Relaxed surfaces of MgBeO2 (Pna21)

Miller indices refer to the conventional cell with roughly a = 5.0 Å, b = 6.0 Å, c = 4.8 Å. A slab's termination, or an adsorbate's site, needn't be the most stable one. Unless it was free, the lattice is the bulk crystal's, which may come from another functional.

A (100) slab (8 Be, 8 Mg and 16 O atoms), relaxed in r2SCAN:
32
Lattice="4.6786 0 0 0 6.0167 0 0 0 23.1344" pbc="T T F"
O 4.228 5.112 7.222
Mg 2.295 5.193 7.231
O 3.894 2.418 7.529
Be 2.418 2.264 7.741
O 1.594 3.56 7.983
Be 4.616 3.757 8
Mg 4.58 0.738 8.146
O 1.888 0.857 8.216
Mg 2.236 3.8 9.832
O 4.225 3.939 9.769
O 3.937 0.598 10.021
Be 2.323 0.747 9.966
Be 4.638 5.28 10.639
O 1.594 5.461 10.561
Mg 4.572 2.286 10.746
O 1.889 2.122 10.808
O 4.229 5.13 12.326
Mg 2.233 5.295 12.388
Be 2.299 2.272 12.496
O 3.933 2.453 12.574
O 1.598 3.607 13.114
Be 4.663 3.756 13.169
Mg 4.575 0.791 13.302
O 1.886 0.93 13.365
O 4.228 3.865 14.918
Mg 2.24 3.747 14.988
Be 2.276 0.748 15.134
O 3.933 0.552 15.151
Be 0.079 5.272 15.393
O 1.555 5.427 15.605
O 1.888 2.104 15.913
Mg 4.634 2.185 15.904

A (010) slab (8 Be, 8 Mg and 16 O atoms), relaxed in r2SCAN:
32
Lattice="4.6786 0 0 0 5.135 0 0 0 25.1551" pbc="T T F"
O 4.239 4.544 7.226
Mg 2.301 4.555 7.343
O 1.549 2.802 7.497
Be 0.068 3.149 7.623
O 3.922 2.323 8.667
Mg 4.596 0.528 8.769
Be 2.286 2.183 8.782
O 1.902 0.532 8.941
O 1.883 3.106 10.179
Be 2.309 4.762 10.309
Mg 4.563 3.073 10.38
O 3.938 4.898 10.467
O 1.594 0.23 11.653
Be 4.643 0.352 11.811
Mg 2.23 2.045 11.812
O 4.223 1.995 11.995
O 4.223 4.562 13.16
Be 4.643 2.919 13.344
Mg 2.23 4.612 13.343
O 1.594 2.797 13.502
O 3.938 2.33 14.688
Mg 4.563 0.506 14.775
Be 2.309 2.194 14.846
O 1.883 0.538 14.976
O 1.902 3.099 16.214
Mg 4.596 3.095 16.386
Be 2.286 4.751 16.373
O 3.922 4.89 16.488
Be 0.068 0.581 17.532
O 1.549 0.234 17.658
Mg 2.301 1.988 17.812
O 4.239 1.976 17.93

A (110) slab (12 Be, 12 Mg and 24 O atoms), relaxed in r2SCAN with the first 19 atoms held:
48
Lattice="4.6786 0 0 0 7.9101 0 0 0 25.6835" pbc="T T F"
O 3.942 6.961 10.712
O 1.602 3.318 11.077
Be 4.652 3.517 11.066
Be 2.312 1.907 11.491
O 3.942 2.106 11.479
O 1.602 6.373 11.845
Be 4.652 6.331 12.04
O 4.235 4.706 12.221
Mg 2.241 4.604 12.371
Mg 4.581 1.309 13.144
O 1.896 1.473 13.067
Mg 2.241 7.449 13.318
O 4.235 7.284 13.396
Mg 4.581 4.154 14.092
O 1.896 4.051 14.242
Be 2.312 2.427 14.422
O 3.942 2.384 14.618
O 1.602 6.651 14.983
Be 4.652 6.851 14.972
O 1.51 7.881 7.278
Be 0.036 0.109 7.501
O 3.851 6.787 7.675
Be 2.352 6.772 7.864
O 1.547 3.119 7.994
Mg 2.261 1.396 8.295
O 4.226 1.44 8.326
Be 0.135 2.912 8.418
Mg 4.579 5.864 9.19
O 1.875 6.046 9.203
Mg 2.249 4.131 9.407
O 4.209 3.946 9.484
Mg 4.584 0.803 10.203
O 1.908 0.737 10.294
Be 2.312 7.031 10.53
Be 2.322 5.245 15.375
O 3.942 5.428 15.404
O 1.607 1.84 15.767
Be 4.643 1.783 15.967
O 4.237 0.148 16.11
Mg 2.251 0.076 16.215
O 1.888 4.81 17.028
Mg 4.582 4.635 17.145
Mg 2.308 2.913 17.195
O 4.245 2.676 17.288
Be 2.458 5.994 18.007
O 1.857 7.427 18.01
Mg 4.609 7.531 18.001
O 3.89 5.834 18.454

A (320) slab (28 Be, 28 Mg and 56 O atoms), relaxed in r2SCAN:
112
Lattice="4.6786 0 0 0 20.7674 0 0 0 23.7316" pbc="T T F"
O 1.539 20.058 7.18
Mg 2.244 18.296 7.33
O 1.524 4.453 7.43
Mg 4.635 9.975 7.449
O 4.234 13.362 7.397
Mg 2.292 13.524 7.421
O 1.906 15.472 7.398
O 4.181 18.428 7.36
Mg 4.635 15.231 7.48
O 3.864 3.293 7.594
O 1.877 9.941 7.587
Be 0.1 19.86 7.592
Be 0.038 4.55 7.672
O 3.9 8.241 7.663
Be 2.363 3.245 7.793
Be 2.409 8.5 7.789
Mg 2.231 0.256 8.664
Mg 2.259 5.668 8.709
O 4.246 5.725 8.685
O 1.597 7.492 8.664
O 4.219 0.095 8.768
Be 4.644 7.357 8.764
O 1.603 12.345 8.773
Be 4.645 12.546 8.796
Mg 4.567 2.057 8.895
O 1.887 2.216 8.923
Be 2.311 10.881 8.877
O 3.948 11.066 8.885
Be 2.301 15.984 8.956
O 3.924 15.867 9.138
Mg 4.576 17.682 9.092
O 1.883 17.579 9.162
O 1.588 15.076 10.108
O 4.231 13.389 10.247
Be 4.64 15.001 10.325
O 1.594 20.039 10.269
Be 4.651 20.221 10.322
Be 2.325 3.016 10.446
Mg 4.582 4.777 10.398
O 4.227 8.015 10.37
Mg 2.227 8.185 10.383
Mg 4.569 9.968 10.404
O 1.9 10.154 10.405
Mg 2.238 13.251 10.364
O 1.914 4.662 10.49
Be 2.301 18.584 10.462
O 3.932 18.776 10.53
O 3.958 2.92 10.579
O 4.239 0.449 11.62
O 1.612 2.173 11.636
Mg 2.247 0.335 11.737
Mg 2.232 15.927 11.711
Be 4.658 2.073 11.779
O 1.596 7.054 11.816
Be 4.646 7.266 11.831
O 4.221 15.749 11.8
Be 2.307 5.582 11.9
O 3.935 5.794 11.916
O 1.882 17.866 11.932
Be 2.319 10.775 11.953
Mg 4.586 12.513 11.994
Mg 4.572 17.688 12.021
O 3.951 10.675 12.096
O 1.9 12.399 12.112
O 4.253 8.186 13.242
O 1.619 9.928 13.152
O 1.593 14.839 13.201
O 4.239 2.693 13.327
Mg 2.229 2.879 13.327
Mg 4.566 4.663 13.349
Mg 2.242 8.071 13.334
Be 4.664 9.831 13.286
Be 4.64 15.031 13.27
O 1.888 4.833 13.362
Be 2.312 13.394 13.41
Be 2.301 18.614 13.406
Mg 4.578 20.364 13.367
O 3.933 13.576 13.463
O 1.891 20.226 13.485
O 3.927 18.539 13.624
Mg 2.237 15.933 14.64
O 4.223 16.036 14.569
O 1.585 17.748 14.594
O 1.609 1.781 14.847
O 4.226 10.632 14.808
Mg 2.227 10.791 14.836
Be 4.64 17.631 14.776
Be 2.306 0.301 14.935
Be 4.65 1.966 14.855
O 3.943 0.503 14.959
Be 2.304 5.491 14.968
O 1.907 7.123 15.046
Mg 4.598 7.18 15.022
O 1.88 12.752 14.964
O 3.936 5.356 15.068
Mg 4.57 12.591 15.068
Be 0.07 4.348 15.942
Be 0.024 9.603 15.939
O 4.217 2.907 16.145
O 1.561 4.607 16.069
Be 2.377 8.298 16.059
O 1.525 9.554 16.138
Be 2.439 13.755 16.139
Mg 2.295 2.872 16.283
O 3.863 8.394 16.301
O 4.246 18.143 16.333
Mg 2.296 18.384 16.252
Mg 4.631 20.091 16.31
O 1.895 20.253 16.334
O 1.842 15.187 16.371
Mg 4.583 15.319 16.402
O 3.879 13.557 16.552

A (210) slab (20 Be, 20 Mg and 40 O atoms), relaxed in r2SCAN with the first 32 atoms held:
80
Lattice="4.6786 0 0 0 13.0833 0 0 0 25.9944" pbc="T T F"
Be 2.312 4.958 10.846
O 3.942 5.152 10.894
O 1.602 6.428 10.873
Be 4.652 6.622 10.921
Be 2.312 10.113 11.438
O 3.942 10.014 11.611
Mg 4.581 11.86 11.638
O 1.896 11.718 11.75
O 4.235 1.973 11.908
Mg 2.241 2.152 11.883
Mg 4.581 3.894 12.245
O 1.896 4.074 12.22
O 4.235 7.412 12.378
Mg 2.241 7.269 12.491
O 1.602 9.115 12.517
Be 4.652 9.016 12.691
O 1.602 0.894 13.234
Be 2.312 12.508 13.207
Be 4.652 1.088 13.283
O 3.942 12.701 13.256
Be 2.312 4.579 13.799
O 3.942 4.48 13.973
Mg 4.581 6.326 13.999
O 1.896 6.184 14.111
Mg 2.241 9.702 14.244
O 4.235 9.522 14.27
Mg 4.581 11.443 14.607
O 1.896 11.623 14.582
O 4.235 1.878 14.74
Mg 2.241 1.735 14.852
O 1.602 3.581 14.879
Be 4.652 3.482 15.052
O 4.236 0.018 7.225
Mg 2.301 0.145 7.224
O 1.913 2.06 7.506
Mg 4.654 1.827 7.588
Mg 2.265 5.219 7.741
O 4.191 5.325 7.764
O 1.548 6.971 7.829
Be 0.111 6.693 8.207
O 1.603 11.953 8.516
Be 4.628 12.12 8.473
O 3.901 10.709 8.56
Be 2.42 10.659 8.798
Be 2.308 2.555 9.058
O 3.935 2.449 9.247
Mg 4.586 4.259 9.32
O 1.892 4.152 9.381
O 4.23 7.502 9.515
Mg 2.247 7.66 9.453
Mg 4.584 9.434 9.813
O 1.895 9.598 9.853
O 4.228 12.958 10.048
O 1.59 1.583 10.165
Mg 2.235 12.853 10.159
Be 4.642 1.451 10.345
Be 2.308 6.989 15.559
O 3.941 7.165 15.62
O 1.606 8.464 15.625
Be 4.662 8.604 15.638
Be 2.284 12.11 16.225
O 3.908 11.961 16.344
Mg 4.585 0.697 16.431
O 1.891 0.634 16.455
O 4.218 4.017 16.612
Mg 2.235 4.184 16.658
O 1.874 6.092 16.943
Mg 4.584 5.91 17.011
Be 0.055 10.9 17.109
O 4.218 9.417 17.189
O 1.53 11.147 17.223
Mg 2.227 9.375 17.281
Be 2.366 1.636 17.632
Be 0.019 2.928 17.681
O 3.852 1.689 17.886
O 1.517 2.873 17.87
Be 2.44 6.842 18.267
O 3.869 6.527 18.647
O 1.846 8.185 18.742
Mg 4.616 8.242 18.781

A (120) slab (16 Be, 16 Mg and 32 O atoms), relaxed in r2SCAN:
64
Lattice="4.6786 0 0 0 11.9027 0 0 0 23.4399" pbc="T T F"
O 1.559 11.798 7.217
O 1.901 3.158 7.409
Mg 4.648 6.057 7.518
O 1.511 8.628 7.49
Mg 4.664 2.976 7.568
O 1.88 5.964 7.679
Be 0.153 11.781 7.699
Be 0.067 8.892 7.75
Mg 2.255 1.395 8.128
Mg 2.264 10.266 8.1
O 4.229 10.356 8.118
Be 2.25 7.435 8.245
O 3.899 7.68 8.224
O 4.215 1.224 8.297
Be 2.289 4.494 8.261
O 3.964 4.517 8.461
O 1.595 4.322 9.793
O 1.592 1.194 10.007
Be 4.657 1.379 9.996
Be 4.662 4.355 9.964
O 1.864 7.575 9.961
Mg 4.557 7.424 10.099
O 1.899 10.396 10.147
Mg 4.585 10.431 10.092
O 4.228 2.87 10.647
O 3.934 0.185 10.811
Mg 2.238 2.819 10.825
Mg 2.225 5.823 10.779
Be 2.3 11.898 10.847
O 4.212 5.685 10.938
Be 2.286 8.923 10.865
O 3.914 8.926 11.099
O 1.574 8.796 12.341
O 1.873 0.135 12.502
Mg 4.577 3.001 12.615
O 1.595 5.634 12.629
Be 4.639 5.824 12.593
Be 4.625 8.8 12.575
Mg 4.564 11.899 12.661
O 1.889 2.95 12.793
Mg 2.245 7.291 13.348
O 4.238 7.326 13.293
Mg 2.217 10.299 13.341
Be 2.318 4.441 13.444
O 3.931 4.626 13.433
Be 2.322 1.464 13.476
O 4.204 10.148 13.479
O 3.935 1.497 13.647
O 1.625 1.303 14.979
O 1.875 4.596 15.143
Be 4.628 1.326 15.179
O 1.56 10.043 15.216
Be 4.589 10.287 15.195
Mg 4.594 4.425 15.312
O 1.89 7.366 15.322
Mg 4.604 7.456 15.34
Be 2.492 5.942 15.741
Be 2.407 8.83 15.69
O 4.219 11.759 15.76
Mg 2.324 2.844 15.872
O 3.85 9.095 15.949
Mg 2.309 11.666 15.922
O 4.24 2.662 16.031
O 3.898 5.925 16.223

A (110) slab (24 Be, 24 Mg and 48 O atoms), relaxed in r2SCAN:
96
Lattice="4.6786 0 0 0 15.8202 0 0 0 26.4624" pbc="T T F"
O 1.525 15.771 7.334
Be 0.048 0.096 7.541
O 3.863 14.689 7.736
Be 2.359 14.65 7.922
O 1.559 3.164 7.975
O 1.541 10.516 8.078
Mg 2.269 1.43 8.293
O 4.242 1.468 8.318
Be 0.147 2.955 8.415
Mg 2.221 8.783 8.548
Be 0.097 10.423 8.502
O 4.17 8.974 8.568
Mg 4.618 6.004 9.12
O 1.893 6.293 9.07
Mg 4.56 13.628 9.193
O 1.883 13.799 9.191
Mg 2.235 4.297 9.333
Mg 2.227 11.795 9.304
O 4.216 4.073 9.401
O 4.222 11.677 9.443
Mg 4.587 0.737 10.161
O 1.92 0.69 10.253
Mg 4.572 8.625 10.418
Be 2.296 6.956 10.535
O 1.886 8.565 10.532
Be 2.321 14.882 10.529
O 3.922 6.826 10.701
O 3.95 14.797 10.69
O 1.606 3.327 10.988
Be 4.666 3.518 11.067
O 1.598 11.201 11.095
Be 4.657 11.372 11.106
Be 2.313 1.892 11.392
O 3.953 2.09 11.397
Be 2.304 9.811 11.567
O 3.937 10.005 11.595
O 1.589 6.251 11.811
O 1.606 14.315 11.869
Be 4.647 6.231 12.023
Be 4.657 14.229 12.033
O 4.239 4.624 12.247
O 4.246 12.614 12.197
Mg 2.254 12.531 12.316
Mg 2.251 4.516 12.375
O 1.895 1.486 13.03
Mg 4.569 1.303 13.098
Mg 2.231 7.435 13.188
O 1.887 9.398 13.156
O 4.226 7.269 13.306
Mg 4.571 9.232 13.274
O 4.235 15.181 13.432
Mg 2.229 15.364 13.364
Mg 4.593 4.136 14.146
Mg 4.59 12.151 14.087
O 1.9 12.043 14.215
O 1.906 4.053 14.265
Be 2.318 2.438 14.429
Be 2.308 10.436 14.44
O 3.945 2.353 14.594
O 3.929 10.417 14.651
O 1.598 6.663 14.868
Be 4.643 6.857 14.896
O 1.614 14.578 15.065
Be 4.652 14.775 15.07
Be 2.318 5.295 15.356
O 3.938 5.467 15.367
Be 2.327 13.149 15.395
O 3.946 13.341 15.474
O 1.611 1.87 15.773
O 1.583 9.841 15.762
Be 4.661 1.785 15.934
O 4.225 8.102 15.93
Be 4.636 9.711 15.927
Mg 2.233 8.042 16.044
O 4.259 0.157 16.209
Mg 2.248 0.11 16.301
O 1.883 4.99 17.02
Mg 4.574 12.37 17.13
O 1.876 12.594 17.061
Mg 4.566 4.872 17.158
O 4.223 2.869 17.272
Mg 2.221 3.04 17.269
Mg 2.279 10.663 17.342
O 4.232 10.375 17.393
O 1.831 7.694 17.894
Mg 4.56 7.885 17.914
Be 2.436 6.245 17.96
Be 2.486 13.713 18.047
O 1.903 15.2 18.144
Mg 4.608 15.238 18.17
O 3.881 6.151 18.384
Be 0.02 2.017 18.54
O 3.898 13.503 18.487
O 1.524 1.979 18.726
Be 2.388 0.752 18.921
O 3.865 0.897 19.129

A (210) slab (40 Be, 40 Mg and 80 O atoms), relaxed in r2SCAN with the first 64 atoms held:
160
Lattice="4.6786 0 0 0 26.1666 0 0 0 26.2028" pbc="T T F"
Mg 4.581 3.894 10.921
O 1.896 4.074 10.896
Mg 4.581 16.977 10.921
O 1.896 17.157 10.896
O 4.235 7.412 11.054
O 4.235 20.495 11.054
Mg 2.241 7.269 11.167
O 1.602 9.115 11.193
Mg 2.241 20.353 11.167
O 1.602 22.199 11.193
Be 4.652 9.016 11.367
Be 4.652 22.1 11.367
O 1.602 0.894 11.91
Be 2.312 12.508 11.883
O 3.942 12.701 11.932
O 1.602 13.977 11.91
Be 2.312 25.591 11.883
O 3.942 25.785 11.932
Be 4.652 1.088 11.958
Be 4.652 14.171 11.958
Be 2.312 4.579 12.475
Be 2.312 17.662 12.475
O 3.942 4.48 12.648
O 3.942 17.563 12.648
Mg 4.581 6.326 12.675
Mg 4.581 19.409 12.675
O 1.896 6.184 12.787
O 1.896 19.267 12.787
O 4.235 9.522 12.945
Mg 2.241 9.702 12.92
O 4.235 22.605 12.945
Mg 2.241 22.785 12.92
Mg 4.581 11.443 13.283
O 1.896 11.623 13.258
Mg 4.581 24.527 13.283
O 1.896 24.706 13.258
O 4.235 1.878 13.416
O 4.235 14.961 13.416
Mg 2.241 1.735 13.528
Mg 2.241 14.819 13.528
O 1.602 3.581 13.554
O 1.602 16.665 13.554
Be 4.652 3.482 13.728
Be 4.652 16.566 13.728
Be 2.312 6.974 14.244
Be 2.312 20.057 14.244
O 3.942 7.168 14.293
O 1.602 8.443 14.271
Be 4.652 8.637 14.32
O 3.942 20.251 14.293
O 1.602 21.527 14.271
Be 4.652 21.721 14.32
Be 2.312 12.128 14.836
Be 2.312 25.212 14.836
Mg 4.581 0.792 15.036
O 3.942 12.029 15.01
Mg 4.581 13.875 15.036
O 3.942 25.113 15.01
O 1.896 0.65 15.149
O 1.896 13.733 15.149
O 4.235 3.988 15.307
Mg 2.241 4.168 15.282
O 4.235 17.071 15.307
Mg 2.241 17.251 15.282
O 3.874 23.8 7.297
O 1.533 24.974 7.281
Be 2.377 23.736 7.501
Be 0.047 25.036 7.543
O 3.91 2.523 7.93
O 3.907 15.524 7.883
Mg 4.645 4.275 7.97
Mg 4.634 17.277 7.99
Be 2.42 2.768 8.085
O 1.894 4.225 8.075
Be 2.418 15.758 8.06
O 1.884 17.219 8.106
O 4.243 7.573 8.241
O 4.226 20.556 8.232
Mg 2.287 20.668 8.222
Mg 2.303 7.729 8.263
O 1.921 9.631 8.535
Mg 4.571 22.439 8.487
O 1.888 22.584 8.487
Mg 4.656 9.41 8.608
O 4.229 12.896 8.722
Mg 2.264 26.012 8.708
O 4.253 26.068 8.693
O 1.604 1.663 8.831
Mg 2.276 12.788 8.766
O 1.61 14.616 8.777
Be 4.652 1.519 8.926
Be 4.631 14.474 8.865
Be 2.319 4.993 9.486
O 3.957 5.169 9.539
O 1.611 6.458 9.532
Be 2.312 18.026 9.507
O 3.947 18.211 9.535
Be 4.652 6.656 9.567
O 1.6 19.493 9.553
Be 4.64 19.698 9.563
Be 2.317 10.12 10.094
Be 2.329 23.191 10.134
O 3.953 10.028 10.279
Mg 4.59 11.887 10.319
O 3.95 23.086 10.257
Mg 4.582 24.943 10.308
O 1.901 11.722 10.403
O 1.915 24.817 10.373
O 4.231 1.978 10.588
Mg 2.242 2.153 10.609
O 4.234 15.061 10.584
Mg 2.229 15.213 10.571
Mg 4.581 5.909 15.594
O 1.892 6.083 15.614
Mg 4.569 19.015 15.632
O 1.895 19.167 15.619
O 4.255 9.412 15.83
O 4.24 22.506 15.8
Mg 2.243 9.285 15.895
O 1.611 11.142 15.946
Mg 2.251 22.341 15.884
O 1.614 24.2 15.924
Be 4.668 11.037 16.069
Be 4.656 24.108 16.109
Be 2.312 1.405 16.636
Be 2.301 14.531 16.639
O 3.939 14.735 16.65
O 3.95 1.603 16.671
O 1.618 2.892 16.664
Be 4.659 3.069 16.717
O 1.608 16.017 16.668
Be 4.651 16.202 16.695
Be 2.313 6.543 17.276
Be 2.291 19.754 17.338
O 3.943 6.399 17.372
O 3.949 19.612 17.426
Mg 4.616 21.44 17.437
O 1.914 8.16 17.51
Mg 4.604 8.216 17.495
O 1.89 21.332 17.48
Mg 2.317 24.818 17.595
O 4.228 11.645 17.716
Mg 2.232 11.79 17.715
O 4.26 24.597 17.668
Mg 4.642 0.332 17.94
O 1.904 0.489 17.962
Mg 4.627 13.56 17.98
O 1.886 13.672 17.971
O 4.233 3.836 18.128
Be 0.081 5.293 18.118
O 4.223 17.009 18.097
Be 0.079 18.47 18.143
Mg 2.306 3.787 18.233
Mg 2.295 16.951 18.213
O 1.571 5.539 18.272
O 1.568 18.704 18.319
Be 2.387 9.193 18.66
Be 0.038 10.492 18.702
O 3.872 9.254 18.922
O 1.535 10.428 18.906
